Relaxed point defects in Bi4SiSe7 (P-3m1)

Each is one defect in a periodic cell, named by the atoms that it adds and removes. Nearby atoms may have rearranged, and its site needn't be the most stable one. Unless it was free, the lattice is the bulk crystal's, which may come from another functional.

One interstitial H atom (Bi28HSe49Si7, charge +1), loosely relaxed in r2SCAN+rVV10:
85
Lattice="8.1851 7.0885 0 10.2313 -3.5442 0 2.0463 3.5442 -22.7984" pbc="T T T"
Si 12.223 0.081 -22.577
Si 8.183 7.455 -22.623
Si 10.254 4.497 -22.489
Se 3.986 4.682 -21.305
Se 8.333 4.825 -21.272
Se 12.174 4.795 -21.29
Se 16.452 4.774 -21.252
Se 14.311 8.231 -21.306
Se 10.159 8.347 -21.255
Se 10.288 1.071 -21.218
Bi 12.255 2.335 -19.34
Bi 8.243 2.409 -19.312
Bi 18.428 5.943 -19.304
Bi 4.098 2.381 -19.243
Bi 6.099 5.994 -19.198
Bi 10.22 5.97 -19.155
Bi 14.371 5.994 -19.177
Se 12.307 0.051 -17.689
Se 10.198 3.527 -17.694
Se 6.154 3.558 -17.728
Se 14.309 3.56 -17.684
Se 16.344 7.151 -17.675
Se 8.113 7.06 -17.639
Se 12.312 7.139 -17.614
Se 6.196 1.164 -14.897
Se 10.282 1.152 -14.912
Se 4.154 4.698 -14.913
Se 8.234 4.691 -14.905
Se 12.333 4.698 -14.92
Se 16.418 4.702 -14.905
Se 10.282 8.246 -14.913
Bi 4.135 2.341 -13.319
Bi 8.23 2.337 -13.311
Bi 12.322 2.335 -13.332
Bi 6.18 5.88 -13.318
Bi 10.271 5.88 -13.328
Bi 14.365 5.885 -13.319
Bi 18.455 5.883 -13.324
Se 8.217 -0.036 -11.376
Se 12.305 -0.031 -11.38
Se 6.172 3.515 -11.378
Se 10.274 3.515 -11.378
Se 14.354 3.516 -11.384
Se 8.225 7.055 -11.382
Se 12.303 7.057 -11.381
Bi 2.076 1.149 -9.433
Bi 6.164 1.146 -9.441
Bi 10.258 1.149 -9.432
Bi 14.35 1.147 -9.441
Bi 8.214 4.689 -9.436
Bi 12.313 4.695 -9.431
Bi 16.4 4.689 -9.441
Se 8.186 2.324 -7.852
Se 6.15 5.865 -7.858
Se 10.242 -1.213 -7.846
Se 4.104 2.333 -7.849
Se 12.287 2.333 -7.842
Se 10.247 5.871 -7.843
Se 14.349 5.873 -7.848
Se 4.206 -0.007 -5.105
Se 12.31 -0.009 -5.06
Se 10.182 3.447 -5.098
Se 6.157 3.492 -5.053
Se 14.413 3.485 -5.066
Se 8.175 7.048 -5.147
Se 8.243 -0.046 -5.036
Bi 8.203 4.752 -3.639
Bi 6.147 1.085 -3.468
Bi 2.107 1.172 -3.523
Bi 12.312 4.67 -3.541
Bi 16.389 4.68 -3.517
Bi 10.263 1.129 -3.422
Bi 14.358 1.122 -3.442
Se 6.004 -1.312 -1.555
Se 10.416 -1.286 -1.531
Se 4.017 2.249 -1.514
Se 12.324 2.411 -1.479
Se 10.352 5.831 -1.492
Se 8.229 2.415 -1.444
Se 16.314 2.36 -1.445
H 8.168 -0.418 -0.189
Si 12.282 -0.401 -0.173
Si 4.088 -0.281 -0.233
Si 14.332 3.456 -0.058
Si 10.524 3.65 -0.059

One interstitial H atom (Bi28HSe49Si7, charge -1), loosely relaxed in r2SCAN+rVV10:
85
Lattice="8.1851 7.0885 0 10.2313 -3.5442 0 2.0463 3.5442 -22.7984" pbc="T T T"
Si 10.266 3.981 -22.773
Si 7.986 7.092 -22.762
Si 6.09 3.511 -22.023
Se 3.9 4.713 -21.365
Se 8.372 4.911 -21.379
Se 14.202 8.11 -21.39
Se 10.183 1.175 -21.305
Se 16.398 4.582 -21.253
Se 12.176 4.786 -21.309
Se 10.285 8.299 -21.242
H 6.202 3.589 -20.474
Bi 18.443 5.952 -19.504
Bi 12.195 2.408 -19.389
Bi 10.255 6.02 -19.368
Bi 14.316 5.916 -19.321
Bi 4.084 2.397 -19.24
Bi 8.135 2.404 -19.194
Bi 6.164 5.929 -19.187
Se 12.222 0.014 -17.774
Se 16.344 7.083 -17.775
Se 10.174 3.523 -17.73
Se 14.274 3.543 -17.74
Se 8.144 7.112 -17.727
Se 12.3 7.105 -17.707
Se 6.13 3.528 -17.543
Se 6.158 1.158 -14.93
Se 10.244 1.167 -14.937
Se 4.103 4.712 -14.938
Se 8.209 4.718 -14.933
Se 12.293 4.711 -14.933
Se 16.382 4.714 -14.938
Se 10.246 8.256 -14.938
Bi 4.097 2.356 -13.356
Bi 8.189 2.356 -13.352
Bi 12.28 2.352 -13.354
Bi 6.141 5.898 -13.356
Bi 10.231 5.9 -13.354
Bi 18.419 5.9 -13.361
Bi 14.33 5.898 -13.349
Se 8.183 -0.014 -11.404
Se 12.272 -0.021 -11.403
Se 6.128 3.529 -11.41
Se 10.227 3.526 -11.405
Se 14.317 3.517 -11.405
Se 8.177 7.072 -11.409
Se 12.274 7.074 -11.401
Bi 2.037 1.168 -9.453
Bi 6.127 1.168 -9.457
Bi 8.176 4.709 -9.458
Bi 12.269 4.712 -9.455
Bi 16.357 4.712 -9.458
Bi 10.221 1.169 -9.45
Bi 14.313 1.167 -9.449
Se 10.196 -1.202 -7.874
Se 4.064 2.341 -7.871
Se 8.16 2.348 -7.874
Se 12.255 2.345 -7.867
Se 6.117 5.888 -7.873
Se 10.204 5.883 -7.877
Se 14.298 5.893 -7.881
Se 4.104 -0.047 -5.098
Se 8.152 0.01 -5.092
Se 12.269 -0.043 -5.106
Se 6.164 3.51 -5.076
Se 10.239 3.538 -5.075
Se 14.377 3.584 -5.089
Se 8.242 7.073 -5.082
Bi 2.055 1.2 -3.512
Bi 6.158 1.205 -3.54
Bi 10.249 1.219 -3.519
Bi 14.353 1.205 -3.496
Bi 8.24 4.79 -3.454
Bi 12.32 4.757 -3.47
Bi 16.356 4.753 -3.464
Se 8.15 2.322 -1.578
Se 16.276 2.381 -1.574
Se 6.169 -1.317 -1.532
Se 10.374 -1.186 -1.519
Se 12.267 2.296 -1.545
Se 4.066 2.494 -1.476
Se 10.183 5.848 -1.51
Si 12.362 0.024 -0.221
Si 14.513 3.705 -0.227
Si 10.35 -3.312 -0.051
Si 10.327 3.707 -0.025

One interstitial H atom (Bi28HSe49Si7, atomic moments summing to 0.6 μB), loosely relaxed in r2SCAN+rVV10:
85
Lattice="8.1851 7.0885 0 10.2313 -3.5442 0 2.0463 3.5442 -22.7984" pbc="T T T"
Si 10.292 3.945 -22.779
Si 12.229 7.267 -22.766
Si 8.094 7.144 -22.745
Si 6.007 3.492 -22.047
Se 3.839 4.556 -21.388
Se 16.43 4.599 -21.352
Se 8.393 5.035 -21.442
Se 14.107 8.162 -21.361
Se 10.183 1.194 -21.326
Se 12.184 4.788 -21.287
Se 10.241 8.281 -21.263
H 6.279 3.682 -20.561
Bi 12.21 2.417 -19.387
Bi 10.237 5.985 -19.382
Bi 18.443 6.003 -19.437
Bi 14.273 5.954 -19.289
Bi 4.06 2.388 -19.234
Bi 8.116 2.397 -19.239
Bi 6.137 5.918 -19.221
Se 10.16 3.505 -17.751
Se 16.341 7.128 -17.764
Se 12.188 0.014 -17.732
Se 14.261 3.546 -17.745
Se 8.098 7.111 -17.75
Se 12.299 7.076 -17.677
Se 6.113 3.55 -17.578
Se 6.153 1.143 -14.915
Se 10.233 1.152 -14.921
Se 4.085 4.694 -14.927
Se 8.202 4.699 -14.924
Se 12.281 4.683 -14.926
Se 16.37 4.702 -14.937
Se 10.236 8.234 -14.936
Bi 6.131 5.879 -13.351
Bi 18.408 5.875 -13.351
Bi 4.085 2.333 -13.345
Bi 8.18 2.336 -13.334
Bi 12.266 2.332 -13.334
Bi 10.224 5.878 -13.344
Bi 14.315 5.873 -13.341
Se 8.172 -0.034 -11.407
Se 12.265 -0.043 -11.398
Se 6.116 3.519 -11.41
Se 10.216 3.512 -11.398
Se 14.31 3.501 -11.401
Se 8.166 7.053 -11.409
Se 12.265 7.055 -11.396
Bi 2.028 1.143 -9.451
Bi 6.12 1.148 -9.466
Bi 10.213 1.15 -9.451
Bi 8.166 4.691 -9.456
Bi 12.262 4.688 -9.458
Bi 16.349 4.69 -9.459
Bi 14.302 1.146 -9.445
Se 10.189 -1.219 -7.874
Se 4.056 2.316 -7.874
Se 8.151 2.331 -7.88
Se 12.24 2.325 -7.866
Se 6.109 5.877 -7.866
Se 10.201 5.858 -7.875
Se 14.291 5.882 -7.887
Se 4.128 -0.045 -5.081
Se 8.184 0.047 -5.102
Se 12.286 -0.045 -5.106
Se 6.15 3.535 -5.122
Se 14.34 3.598 -5.113
Se 8.313 7.1 -5.073
Se 10.263 3.517 -5.035
Bi 6.194 1.242 -3.552
Bi 2.078 1.211 -3.481
Bi 10.278 1.213 -3.495
Bi 14.358 1.227 -3.537
Bi 8.234 4.786 -3.482
Bi 12.388 4.776 -3.468
Bi 16.399 4.798 -3.459
Se 8.184 2.337 -1.57
Se 16.313 2.428 -1.557
Se 6.214 -1.269 -1.544
Se 10.27 -1.328 -1.502
Se 12.304 2.294 -1.515
Se 10.101 5.874 -1.493
Se 4.203 2.59 -1.424
Si 10.337 -3.407 -0.155
Si 12.597 0.226 -0.182
Si 14.605 3.775 -0.201

As in place of one Se atom (AsBi28Se48Si7, charge +1), loosely relaxed in r2SCAN+rVV10:
84
Lattice="8.1851 7.0885 0 10.2313 -3.5442 0 2.0463 3.5442 -22.7984" pbc="T T T"
Si 14.675 3.886 -22.793
Si 5.858 3.702 -22.736
Si 12.629 7.116 -22.658
Si 8.308 6.935 -22.55
Se 9.863 0.937 -21.487
Se 4.071 4.671 -21.309
Se 8.155 4.799 -21.277
Se 12.31 4.799 -21.331
Se 10.145 8.207 -21.274
Se 16.399 4.572 -21.224
Se 14.168 8.326 -21.205
Bi 4.064 2.341 -19.273
Bi 12.234 2.4 -19.257
Bi 6.154 5.881 -19.322
Bi 10.227 5.936 -19.341
Bi 14.291 5.941 -19.283
Bi 18.433 5.878 -19.281
Bi 8.124 2.344 -19.212
Se 12.163 0.045 -17.7
Se 6.08 3.475 -17.673
Se 10.159 3.517 -17.72
Se 14.191 3.495 -17.745
Se 8.123 7.065 -17.709
Se 12.243 7.054 -17.693
Se 16.318 7.073 -17.699
Se 6.108 1.141 -14.922
Se 14.288 1.142 -14.93
Se 10.19 1.151 -14.923
Se 8.154 4.684 -14.933
Se 12.236 4.687 -14.93
Se 16.326 4.688 -14.941
Se 10.196 8.239 -14.939
Bi 4.042 2.325 -13.34
Bi 8.136 2.328 -13.331
Bi 12.228 2.33 -13.337
Bi 6.09 5.873 -13.347
Bi 10.182 5.877 -13.342
Bi 14.271 5.871 -13.339
Bi 18.365 5.873 -13.349
Se 8.129 -0.042 -11.395
Se 12.218 -0.043 -11.4
Se 6.082 3.512 -11.393
Se 10.187 3.516 -11.39
Se 14.277 3.504 -11.396
Se 12.224 7.05 -11.396
Se 8.131 7.055 -11.403
Bi 1.99 1.139 -9.462
Bi 6.079 1.142 -9.457
Bi 10.173 1.145 -9.462
Bi 14.261 1.14 -9.455
Bi 8.13 4.692 -9.461
Bi 12.224 4.685 -9.456
Bi 16.315 4.687 -9.453
Se 10.169 -1.217 -7.872
Se 4.017 2.325 -7.868
Se 8.109 2.334 -7.88
Se 12.198 2.326 -7.869
Se 6.063 5.863 -7.867
Se 10.172 5.863 -7.876
Se 14.267 5.876 -7.861
Se 12.355 0.047 -5.056
Se 8.349 0.134 -5.062
Se 6.188 3.58 -5.055
Se 10.293 3.553 -5.084
Se 14.331 3.564 -5.077
Se 8.295 7.061 -5.139
Se 4.179 0.031 -5.037
Bi 8.303 4.761 -3.616
Bi 16.521 4.782 -3.579
Bi 2.155 1.227 -3.465
Bi 10.319 1.218 -3.504
Bi 6.216 1.326 -3.468
Bi 12.391 4.775 -3.473
Bi 14.324 1.282 -3.437
Se 6.27 -1.253 -1.552
Se 16.43 2.493 -1.552
Se 10.204 -1.192 -1.52
Se 8.205 2.249 -1.475
Se 4.081 2.35 -1.509
Se 10.22 6.015 -1.465
As 12.755 2.645 -1.093
Si 14.791 3.795 -0.523
Si 0.123 0.112 -0.089
Si 8.428 0.178 -0.142

As in place of one Se atom (AsBi28Se48Si7, charge -1), relaxed in r2SCAN+rVV10:
84
Lattice="8.1851 7.0885 0 10.2313 -3.5442 0 2.0463 3.5442 -22.7984" pbc="T T T"
Si 6.138 3.531 -22.794
Si 10.255 3.532 -22.775
Si 12.307 0.02 -22.708
Se 10.287 1.228 -21.29
Se 4.053 4.633 -21.304
Se 8.169 4.717 -21.327
Se 12.256 4.732 -21.318
Se 16.329 4.743 -21.331
Se 10.146 8.319 -21.304
Se 14.303 8.255 -21.325
Bi 4.066 2.357 -19.377
Bi 8.181 2.362 -19.371
Bi 12.268 2.353 -19.375
Bi 6.115 5.902 -19.357
Bi 10.216 5.912 -19.365
Bi 18.394 5.921 -19.376
Bi 14.306 5.905 -19.307
Se 12.233 -0.005 -17.761
Se 6.098 3.541 -17.772
Se 10.195 3.546 -17.77
Se 8.129 7.085 -17.773
Se 14.325 3.54 -17.738
Se 12.227 7.063 -17.743
Se 16.322 7.112 -17.739
Se 6.154 1.183 -14.937
Se 10.251 1.184 -14.938
Se 4.112 4.723 -14.94
Se 8.203 4.727 -14.942
Se 12.298 4.722 -14.937
Se 16.392 4.73 -14.937
Se 10.248 8.268 -14.939
Bi 4.096 2.363 -13.353
Bi 8.191 2.364 -13.356
Bi 12.285 2.363 -13.352
Bi 6.143 5.908 -13.356
Bi 10.236 5.907 -13.355
Bi 14.329 5.908 -13.354
Bi 18.421 5.909 -13.353
Se 8.181 -0.001 -11.4
Se 12.276 -0.003 -11.397
Se 6.135 3.542 -11.399
Se 10.229 3.54 -11.4
Se 14.321 3.542 -11.399
Se 8.183 7.086 -11.4
Se 12.274 7.086 -11.398
Bi 2.036 1.179 -9.441
Bi 6.129 1.178 -9.442
Bi 10.223 1.178 -9.445
Bi 14.315 1.177 -9.446
Bi 8.177 4.721 -9.443
Bi 12.269 4.722 -9.443
Bi 16.36 4.721 -9.445
Se 10.204 -1.186 -7.861
Se 4.069 2.361 -7.86
Se 8.163 2.357 -7.861
Se 12.255 2.358 -7.861
Se 6.115 5.902 -7.862
Se 10.208 5.903 -7.859
Se 14.299 5.902 -7.861
Se 4.128 0.03 -5.041
Se 8.19 -0.012 -5.043
Se 12.294 -0.006 -5.048
Se 6.189 3.533 -5.041
Se 14.371 3.542 -5.043
Se 10.264 3.554 -5.045
Se 8.211 7.092 -5.039
Bi 2.073 1.185 -3.445
Bi 6.153 1.191 -3.44
Bi 10.269 1.209 -3.432
Bi 14.318 1.201 -3.427
Bi 8.189 4.725 -3.44
Bi 12.299 4.713 -3.432
Bi 16.394 4.754 -3.445
Se 6.149 -1.206 -1.47
Se 10.256 -1.153 -1.469
Se 16.342 2.332 -1.476
Se 4.085 2.367 -1.472
Se 8.22 2.382 -1.471
As 12.281 2.357 -1.46
Se 10.273 5.877 -1.477
Si 12.285 0.168 -0.111
Si 14.169 3.443 -0.095
Si 10.364 3.481 -0.104
Si 6.162 3.613 -0.008

As in place of one Se atom (AsBi28Se48Si7, atomic moments summing to 0.6 μB), loosely relaxed in r2SCAN+rVV10:
84
Lattice="8.1851 7.0885 0 10.2313 -3.5442 0 2.0463 3.5442 -22.7984" pbc="T T T"
Si 14.471 3.925 -22.755
Si 20.241 7.154 -22.759
Si 6.067 3.919 -22.748
Si 8.24 7.077 -22.61
Se 10.185 1.1 -21.357
Se 14.39 8.203 -21.38
Se 4.115 4.684 -21.282
Se 12.309 4.694 -21.31
Se 16.348 4.699 -21.298
Se 8.092 4.853 -21.323
Se 10.068 8.278 -21.287
Bi 4.105 2.393 -19.401
Bi 12.303 2.432 -19.374
Bi 8.19 2.403 -19.283
Bi 6.116 5.947 -19.341
Bi 14.315 5.947 -19.311
Bi 18.452 5.941 -19.316
Bi 10.226 5.978 -19.34
Se 12.29 -0.028 -17.778
Se 6.091 3.504 -17.766
Se 10.183 3.528 -17.767
Se 12.24 7.069 -17.757
Se 14.245 3.541 -17.734
Se 8.157 7.082 -17.734
Se 16.312 7.149 -17.732
Se 6.11 1.125 -14.934
Se 10.215 1.122 -14.94
Se 4.072 4.664 -14.939
Se 8.16 4.662 -14.942
Se 12.245 4.665 -14.936
Se 16.346 4.677 -14.95
Se 10.211 8.208 -14.937
Bi 8.141 2.302 -13.353
Bi 12.237 2.302 -13.351
Bi 14.279 5.848 -13.356
Bi 18.377 5.848 -13.357
Bi 6.095 5.85 -13.362
Bi 4.048 2.302 -13.348
Bi 10.187 5.845 -13.35
Se 8.137 -0.065 -11.402
Se 12.227 -0.06 -11.395
Se 6.095 3.489 -11.405
Se 10.193 3.478 -11.398
Se 14.284 3.485 -11.402
Se 8.14 7.031 -11.402
Se 12.227 7.024 -11.398
Bi 6.084 1.117 -9.451
Bi 14.27 1.115 -9.45
Bi 8.135 4.662 -9.455
Bi 1.993 1.117 -9.446
Bi 10.173 1.114 -9.442
Bi 12.227 4.662 -9.449
Bi 16.321 4.661 -9.447
Se 10.168 -1.248 -7.854
Se 4.026 2.307 -7.864
Se 8.11 2.306 -7.869
Se 12.204 2.298 -7.863
Se 6.077 5.841 -7.866
Se 10.171 5.84 -7.868
Se 14.267 5.849 -7.858
Se 4.14 0.038 -5.066
Se 14.364 3.532 -5.086
Se 12.346 0 -5.02
Se 8.294 0.085 -5.019
Se 6.195 3.55 -5.016
Se 10.256 3.567 -5.023
Se 8.255 7.065 -5.026
Bi 2.149 1.194 -3.47
Bi 14.338 1.277 -3.503
Bi 12.35 4.801 -3.48
Bi 16.437 4.808 -3.468
Bi 6.222 1.285 -3.443
Bi 10.319 1.271 -3.412
Bi 8.276 4.781 -3.437
Se 6.209 -1.267 -1.499
Se 10.171 -1.16 -1.491
Se 8.204 2.26 -1.484
Se 4.071 2.354 -1.474
Se 16.341 2.501 -1.454
Se 10.312 5.846 -1.495
As 12.46 2.503 -1.356
Si 14.4 3.748 -0.263
Si 8.447 0.119 -0.147
Si 10.694 3.757 -0.126

Al in place of one Si atom (AlBi28Se49Si6, charge +1), relaxed in r2SCAN+rVV10:
84
Lattice="8.1851 7.0885 0 10.2313 -3.5442 0 2.0463 3.5442 -22.7984" pbc="T T T"
Si 6.144 3.519 -22.792
Si 14.391 3.628 -22.772
Si 12.311 7.077 -22.779
Se 10.298 1.122 -21.387
Se 3.969 4.654 -21.391
Se 10.245 8.416 -21.362
Se 8.169 4.718 -21.337
Se 16.33 4.698 -21.327
Se 12.28 4.754 -21.319
Se 14.322 8.273 -21.317
Bi 4.073 2.358 -19.358
Bi 12.289 2.352 -19.353
Bi 8.158 2.357 -19.277
Bi 6.152 5.921 -19.288
Bi 10.235 5.884 -19.326
Bi 14.306 5.902 -19.322
Bi 18.416 5.92 -19.321
Se 10.218 3.571 -17.752
Se 12.245 0.005 -17.745
Se 6.139 3.534 -17.732
Se 14.287 3.529 -17.742
Se 8.147 7.083 -17.742
Se 12.23 7.081 -17.746
Se 16.344 7.092 -17.726
Se 6.155 1.183 -14.933
Se 10.25 1.19 -14.936
Se 14.345 1.182 -14.936
Se 8.208 4.73 -14.931
Se 12.298 4.728 -14.931
Se 16.387 4.727 -14.934
Se 10.247 8.274 -14.936
Bi 18.42 5.912 -13.351
Bi 4.098 2.367 -13.35
Bi 8.188 2.366 -13.349
Bi 12.283 2.367 -13.349
Bi 6.144 5.911 -13.348
Bi 10.237 5.912 -13.348
Bi 14.328 5.91 -13.346
Se 8.182 0.001 -11.401
Se 12.276 -0.001 -11.401
Se 6.134 3.546 -11.401
Se 10.229 3.545 -11.401
Se 14.324 3.544 -11.4
Se 8.182 7.09 -11.401
Se 12.277 7.089 -11.4
Bi 6.131 1.18 -9.454
Bi 10.222 1.178 -9.453
Bi 14.314 1.178 -9.453
Bi 8.176 4.723 -9.451
Bi 12.27 4.723 -9.451
Bi 16.361 4.722 -9.45
Bi 2.039 1.178 -9.45
Se 10.213 -1.184 -7.862
Se 4.072 2.362 -7.864
Se 8.162 2.361 -7.868
Se 12.251 2.359 -7.868
Se 16.345 2.363 -7.862
Se 10.21 5.901 -7.863
Se 14.303 5.907 -7.864
Se 4.123 -0.008 -5.063
Se 14.322 3.545 -5.053
Se 8.241 0.007 -5.048
Se 12.325 0.007 -5.05
Se 10.245 3.519 -5.032
Se 6.179 3.554 -5.045
Se 8.222 7.077 -5.047
Bi 2.059 1.159 -3.468
Bi 6.172 1.184 -3.468
Bi 10.241 1.197 -3.462
Bi 14.317 1.161 -3.499
Bi 12.312 4.722 -3.505
Bi 8.183 4.73 -3.428
Bi 16.402 4.726 -3.441
Se 6.147 -1.192 -1.464
Se 8.197 2.329 -1.47
Se 4.141 2.371 -1.46
Se 12.299 2.367 -1.455
Se 10.216 -1.335 -1.422
Se 16.497 2.443 -1.395
Se 10.167 5.969 -1.405
Si 8.181 -0.021 -0.01
Si 6.093 3.441 -0.002
Si 14.356 3.573 -0.004
Al 8.194 7.083 0.002

Pb in place of one Bi atom (Bi27PbSe49Si7, charge -1), loosely relaxed in r2SCAN+rVV10:
84
Lattice="8.1851 7.0885 0 10.2313 -3.5442 0 2.0463 3.5442 -22.7984" pbc="T T T"
Si 16.574 7.321 -22.756
Si 5.848 3.526 -22.685
Si 12.377 6.88 -22.687
Si 8.167 7.098 -22.648
Se 14.283 8.272 -21.366
Se 10.086 1.145 -21.334
Se 4.139 4.594 -21.329
Se 16.393 4.673 -21.34
Se 8.194 4.8 -21.337
Se 12.303 4.891 -21.327
Se 10.159 8.261 -21.343
Bi 4.07 2.345 -19.297
Bi 8.155 2.368 -19.315
Pb 12.263 2.368 -19.281
Bi 6.104 5.929 -19.334
Bi 10.197 5.876 -19.323
Bi 14.303 5.91 -19.289
Bi 18.427 5.923 -19.338
Se 8.133 7.088 -17.758
Se 12.248 -0.058 -17.724
Se 6.071 3.533 -17.735
Se 10.124 3.57 -17.721
Se 14.34 3.576 -17.719
Se 12.269 7.049 -17.715
Se 16.359 7.134 -17.736
Se 6.158 1.176 -14.941
Se 10.258 1.183 -14.937
Se 14.338 1.181 -14.941
Se 8.195 4.728 -14.931
Se 12.3 4.714 -14.936
Se 16.406 4.734 -14.93
Se 10.254 8.25 -14.93
Bi 4.1 2.358 -13.356
Bi 8.19 2.36 -13.359
Bi 12.285 2.36 -13.353
Bi 6.145 5.904 -13.351
Bi 14.334 5.906 -13.355
Bi 10.237 5.902 -13.343
Bi 18.427 5.905 -13.344
Se 8.188 -0.005 -11.401
Se 12.286 -0.006 -11.386
Se 6.135 3.543 -11.401
Se 10.225 3.528 -11.39
Se 14.324 3.543 -11.391
Se 8.185 7.084 -11.402
Se 12.279 7.085 -11.405
Bi 2.042 1.17 -9.437
Bi 6.134 1.173 -9.445
Bi 10.232 1.173 -9.44
Bi 14.318 1.176 -9.441
Bi 8.177 4.715 -9.439
Bi 12.27 4.716 -9.449
Bi 16.36 4.72 -9.44
Se 10.215 -1.194 -7.855
Se 4.075 2.351 -7.859
Se 8.165 2.355 -7.86
Se 12.254 2.362 -7.861
Se 6.117 5.904 -7.856
Se 10.208 5.894 -7.861
Se 14.298 5.903 -7.864
Se 8.182 0.005 -5.082
Se 12.345 0.037 -5.074
Se 6.182 3.544 -5.076
Se 14.326 3.554 -5.058
Se 8.225 7.05 -5.077
Se 4.115 -0.024 -5.046
Se 10.296 3.57 -5.033
Bi 6.18 1.196 -3.492
Bi 14.333 1.178 -3.469
Bi 12.316 4.738 -3.509
Bi 8.19 4.752 -3.488
Bi 16.416 4.753 -3.451
Bi 2.04 1.208 -3.443
Bi 10.256 1.151 -3.441
Se 6.276 -1.173 -1.494
Se 10.24 -1.187 -1.54
Se 12.241 2.244 -1.517
Se 8.186 2.26 -1.515
Se 4.04 2.415 -1.52
Se 16.457 2.413 -1.512
Se 10.195 6.005 -1.511
Si 8.058 0.112 -0.127
Si 12.446 0.113 -0.146
Si 8.23 6.962 -0.113

Pb in place of one Bi atom (Bi27PbSe49Si7, charge +1), loosely relaxed in r2SCAN+rVV10:
84
Lattice="8.1851 7.0885 0 10.2313 -3.5442 0 2.0463 3.5442 -22.7984" pbc="T T T"
Si 5.695 3.335 -22.678
Si 7.87 6.868 -22.625
Si 12.463 6.904 -22.608
Si 10.23 10.215 -22.527
Se 10.466 0.937 -21.467
Se 3.837 4.44 -21.473
Se 16.359 4.654 -21.324
Se 8.117 4.844 -21.276
Se 12.338 4.88 -21.261
Se 14.149 8.289 -21.296
Se 10.214 8.263 -21.24
Bi 8.099 2.362 -19.251
Bi 10.159 5.799 -19.297
Bi 6.106 5.941 -19.254
Bi 4.009 2.281 -19.189
Pb 12.288 2.356 -19.205
Bi 14.257 5.884 -19.219
Bi 18.407 5.905 -19.224
Se 6.141 3.521 -17.696
Se 10.104 3.556 -17.709
Se 8.085 7.042 -17.704
Se 12.212 7.024 -17.651
Se 16.357 7.163 -17.685
Se 12.205 -0.068 -17.626
Se 14.333 3.604 -17.634
Se 6.167 1.189 -14.919
Se 10.262 1.206 -14.914
Se 14.354 1.194 -14.93
Se 8.21 4.745 -14.903
Se 12.298 4.737 -14.911
Se 16.404 4.754 -14.908
Se 10.248 8.265 -14.911
Bi 4.109 2.374 -13.338
Bi 8.197 2.377 -13.327
Bi 12.294 2.376 -13.334
Bi 6.156 5.923 -13.328
Bi 10.242 5.918 -13.318
Bi 14.337 5.921 -13.325
Bi 18.432 5.921 -13.324
Se 8.191 0.012 -11.381
Se 12.295 0.015 -11.378
Se 6.139 3.561 -11.388
Se 10.239 3.55 -11.378
Se 14.341 3.558 -11.372
Se 8.185 7.107 -11.379
Se 12.288 7.103 -11.384
Bi 2.052 1.191 -9.44
Bi 6.141 1.191 -9.445
Bi 10.239 1.192 -9.442
Bi 14.326 1.188 -9.439
Bi 8.188 4.736 -9.44
Bi 12.279 4.736 -9.445
Bi 16.367 4.736 -9.425
Se 4.088 2.37 -7.86
Se 8.177 2.377 -7.863
Se 12.262 2.374 -7.862
Se 10.218 5.918 -7.867
Se 14.306 5.928 -7.856
Se 10.235 -1.165 -7.848
Se 16.356 2.378 -7.85
Se 4.085 0.01 -5.066
Se 8.215 0.043 -5.139
Se 12.393 0.033 -5.092
Se 6.194 3.547 -5.121
Se 10.294 3.624 -5.116
Se 14.274 3.605 -5.071
Se 8.244 7.089 -5.148
Bi 8.225 4.708 -3.656
Bi 12.327 4.781 -3.558
Bi 14.33 1.147 -3.511
Bi 2.008 1.224 -3.504
Bi 6.205 1.176 -3.506
Bi 16.432 4.825 -3.549
Bi 10.247 1.205 -3.447
Se 10.209 -1.037 -1.606
Se 8.192 2.247 -1.579
Se 6.348 -1.182 -1.53
Se 12.269 2.282 -1.498
Se 4.042 2.447 -1.504
Se 16.642 2.578 -1.363
Se 9.985 6.092 -1.349
Si 8.241 0.083 -0.377
Si 12.394 0.191 -0.181
Si 14.802 3.614 -0.099
